Relaxed structures: P63/mmc InSe(0001) on P212121 BaSiO3(001)

7 cells of InSe(0001) on 4 of BaSiO3(001), with [41-50] along [210]; the film is strained by +4.7% and −0.9% in the plane and −1.2% along its normal. The learned potential PET-MAD placed the film on the substrate, for up to three pairs of terminations. DFT then relaxed up to 6 Å on each side of the interface, with the rest of the substrate held and the rest of the film rigid, and the same atoms of each slab alone.

The interface (24 Ba, 42 In, 72 O, 42 Se and 24 Si atoms), relaxed in r2SCAN+rVV10:
204
Lattice="9.1388 5.5765 0 -9.1388 5.5765 0 0 0 56" pbc="T T F"
O -1.097 2.272 7.416
O 3.473 2.272 7.416
O -1.097 7.848 7.416
O 3.473 7.848 7.416
Ba -3.311 3.793 7.707
Ba 1.258 3.793 7.707
Ba 5.828 3.793 7.707
Ba 1.258 9.37 7.707
O -5.672 5.154 8.203
O -1.102 5.154 8.203
O 3.467 5.154 8.203
O 8.037 5.154 8.203
Si -0.798 1.128 8.473
Si -5.368 6.704 8.473
Si -0.798 6.704 8.473
Si 3.771 6.704 8.473
O 0.84 1.173 8.854
O -3.729 6.75 8.854
O 0.84 6.75 8.854
O 5.41 6.75 8.854
O -1.443 1.515 9.982
O -6.013 7.092 9.982
O -1.443 7.092 9.982
O 3.126 7.092 9.982
Si 1.502 1.656 10.301
Si -3.067 7.233 10.301
Si 1.502 7.233 10.301
Si 6.072 7.233 10.301
O -3.364 3.227 10.491
O 1.205 3.227 10.491
O -3.364 8.803 10.491
O 1.205 8.804 10.491
Ba -5.594 4.535 11.157
Ba -1.025 4.535 11.157
Ba 3.545 4.535 11.157
Ba -1.025 10.111 11.157
O -7.98 6.241 11.506
O -3.41 6.241 11.506
O 1.159 6.241 11.506
O 5.729 6.241 11.506
O -1.158 3.43 13.54
O 3.412 3.43 13.54
O -1.158 9.006 13.54
O 3.412 9.006 13.54
Ba 1.054 1.756 13.863
Ba -3.515 7.333 13.863
Ba 1.054 7.333 13.863
Ba 5.624 7.333 13.863
O -5.74 6.024 14.451
O -1.171 6.024 14.451
O 3.398 6.024 14.451
O 7.968 6.024 14.451
Si -6.04 4.471 14.714
Si -1.471 4.471 14.714
Si 3.098 4.471 14.714
Si -1.471 10.048 14.714
O -3.093 4.358 15.083
O 1.476 4.358 15.083
O 6.045 4.358 15.083
O 1.476 9.934 15.083
O -5.378 4.007 16.172
O -0.809 4.007 16.172
O 3.761 4.007 16.172
O -0.809 9.584 16.172
Si -3.756 3.893 16.541
Si 0.814 3.893 16.541
Si 5.383 3.893 16.541
Si 0.814 9.47 16.541
O -3.456 2.341 16.804
O 1.114 2.341 16.804
O -3.456 7.917 16.804
O 1.114 7.917 16.804
Ba -1.231 1.032 17.392
Ba -5.8 6.609 17.392
Ba -1.231 6.609 17.392
Ba 3.339 6.609 17.392
O -8.012 4.935 17.715
O -3.443 4.935 17.715
O 1.127 4.935 17.715
O 5.696 4.935 17.715
O -1.101 7.71 19.747
O -1.108 2.123 19.765
O 3.454 2.129 19.758
O 3.477 7.705 19.754
Ba -3.31 3.808 20.081
Ba 1.263 3.809 20.086
Ba 5.83 3.81 20.085
Ba 1.256 9.386 20.082
O -5.656 5.124 20.739
O -1.081 5.129 20.73
O 3.491 5.13 20.753
O 8.053 5.123 20.76
Si -5.351 6.69 20.948
Si -0.773 6.695 20.939
Si -0.781 1.113 20.962
Si 3.798 6.696 20.954
O 0.843 1.232 21.298
O -3.725 6.807 21.271
O 0.852 6.816 21.272
O 5.419 6.821 21.3
O -1.443 1.597 22.414
O -6.012 7.161 22.403
O -1.438 7.171 22.388
O 3.131 7.184 22.398
Si 1.491 1.668 22.788
Si -3.075 7.25 22.76
Si 1.493 7.239 22.77
Si 6.06 7.233 22.8
O -3.385 3.213 23.044
O 1.193 3.23 22.998
O -3.376 8.814 22.954
O 1.183 8.798 22.995
Ba -5.615 4.544 23.5
Ba -1.04 4.541 23.493
Ba 3.542 4.545 23.519
Ba -1.031 10.124 23.527
O 1.199 6.123 23.859
O 5.762 6.114 23.889
O -7.956 6.153 23.902
O -3.381 6.16 23.871
Se -1.637 1.828 26.528
Se 2.29 2.622 26.544
Se 3.55 6.592 26.574
Se -2.948 8.975 26.565
Se 0.961 9.738 26.606
Se -4.276 4.943 26.69
Se -0.379 5.773 26.679
In 0.555 0.982 27.744
In 5.775 5.774 27.747
In 1.869 4.949 27.816
In -4.676 7.351 27.798
In -0.775 8.147 27.848
In -2.053 4.109 27.878
In 3.141 8.898 27.88
In 0.543 0.963 30.57
In -2.073 4.13 30.64
In 1.848 4.937 30.605
In 5.766 5.743 30.57
In -4.68 7.334 30.6
In -0.768 8.124 30.627
In 3.145 8.91 30.643
Se -1.661 1.789 31.827
Se 2.256 2.586 31.827
Se -4.272 4.975 31.827
Se -0.355 5.772 31.827
Se 3.561 6.569 31.827
Se -2.966 8.959 31.827
Se 0.95 9.755 31.827
Se 0.555 0.941 34.939
Se -2.056 4.128 34.939
Se 1.86 4.924 34.939
Se 5.777 5.721 34.939
Se -4.667 7.314 34.939
Se -0.751 8.111 34.939
Se 3.166 8.908 34.939
In -1.646 1.775 36.164
In 2.271 2.571 36.164
In -4.257 4.961 36.164
In -0.34 5.758 36.164
In 3.577 6.555 36.164
In -2.951 8.945 36.164
In 0.965 9.741 36.164
In -1.648 1.765 38.961
In 2.269 2.562 38.961
In -4.259 4.951 38.961
In -0.342 5.748 38.961
In 3.575 6.545 38.961
In -2.953 8.935 38.961
In 0.963 9.731 38.961
Se 0.553 0.932 40.183
Se -2.058 4.119 40.183
Se 1.859 4.915 40.183
Se 5.775 5.712 40.183
Se -4.669 7.306 40.183
Se -0.752 8.102 40.183
Se 3.164 8.899 40.183
Se -1.66 1.783 43.292
Se 2.256 2.58 43.292
Se -4.271 4.97 43.292
Se -0.355 5.767 43.292
Se 3.562 6.563 43.292
Se -2.966 8.953 43.292
Se 0.951 9.75 43.292
In 0.54 0.949 44.514
In -2.071 4.136 44.514
In 1.845 4.933 44.514
In 5.762 5.729 44.514
In -4.682 7.323 44.514
In -0.766 8.119 44.514
In 3.151 8.916 44.514
In 0.546 0.965 47.313
In -2.065 4.152 47.313
In 1.852 4.948 47.313
In 5.768 5.745 47.313
In -4.676 7.338 47.313
In -0.759 8.135 47.313
In 3.157 8.931 47.313
Se -1.654 1.798 48.537
Se 2.262 2.595 48.537
Se -4.265 4.985 48.537
Se -0.349 5.781 48.537
Se 3.568 6.578 48.537
Se -2.96 8.968 48.537
Se 0.957 9.764 48.537

The strained slab of P63/mmc InSe(0001) alone (42 In and 42 Se atoms), relaxed in r2SCAN+rVV10:
84
Lattice="9.1388 5.5765 0 -9.1388 5.5765 0 0 0 35.84" pbc="T T F"
Se -1.67 1.788 6.941
Se 2.246 2.584 6.941
Se -4.281 4.974 6.941
Se -0.365 5.771 6.941
Se 3.552 6.568 6.941
Se -2.976 8.957 6.941
Se 0.941 9.754 6.941
In 0.53 0.956 8.168
In -2.081 4.142 8.168
In 1.836 4.939 8.168
In 5.753 5.735 8.168
In -4.692 7.329 8.168
In -0.775 8.125 8.168
In 3.141 8.922 8.168
In 0.526 0.945 10.968
In -2.085 4.131 10.968
In 1.831 4.928 10.968
In 5.748 5.724 10.968
In -4.697 7.318 10.968
In -0.78 8.114 10.968
In 3.137 8.911 10.968
Se -1.678 1.78 12.189
Se 2.239 2.577 12.189
Se -4.289 4.966 12.189
Se -0.372 5.763 12.189
Se 3.544 6.56 12.189
Se -2.983 8.95 12.189
Se 0.933 9.746 12.189
Se 0.538 0.932 15.3
Se -2.073 4.119 15.3
Se 1.844 4.915 15.3
Se 5.76 5.712 15.3
Se -4.684 7.305 15.3
Se -0.768 8.102 15.3
Se 3.149 8.899 15.3
In -1.662 1.766 16.526
In 2.254 2.562 16.526
In -4.274 4.952 16.526
In -0.357 5.749 16.526
In 3.56 6.546 16.526
In -2.968 8.936 16.526
In 0.949 9.732 16.526
In -1.665 1.756 19.323
In 2.252 2.553 19.323
In -4.276 4.942 19.323
In -0.359 5.739 19.323
In 3.558 6.536 19.323
In -2.97 8.926 19.323
In 0.947 9.722 19.323
Se 0.536 0.923 20.545
Se -2.075 4.11 20.545
Se 1.842 4.907 20.545
Se 5.759 5.703 20.545
Se -4.686 7.297 20.545
Se -0.769 8.093 20.545
Se 3.147 8.89 20.545
Se -1.677 1.774 23.654
Se 2.24 2.571 23.654
Se -4.288 4.961 23.654
Se -0.371 5.758 23.654
Se 3.545 6.554 23.654
Se -2.983 8.944 23.654
Se 0.934 9.741 23.654
In 0.523 0.94 24.876
In -2.088 4.127 24.876
In 1.829 4.924 24.876
In 5.745 5.72 24.876
In -4.699 7.314 24.876
In -0.782 8.11 24.876
In 3.134 8.907 24.876
In 0.529 0.956 27.675
In -2.082 4.143 27.675
In 1.835 4.939 27.675
In 5.752 5.736 27.675
In -4.693 7.329 27.675
In -0.776 8.126 27.675
In 3.14 8.922 27.675
Se -1.671 1.789 28.899
Se 2.246 2.586 28.899
Se -4.282 4.976 28.899
Se -0.366 5.772 28.899
Se 3.551 6.569 28.899
Se -2.977 8.959 28.899
Se 0.94 9.756 28.899
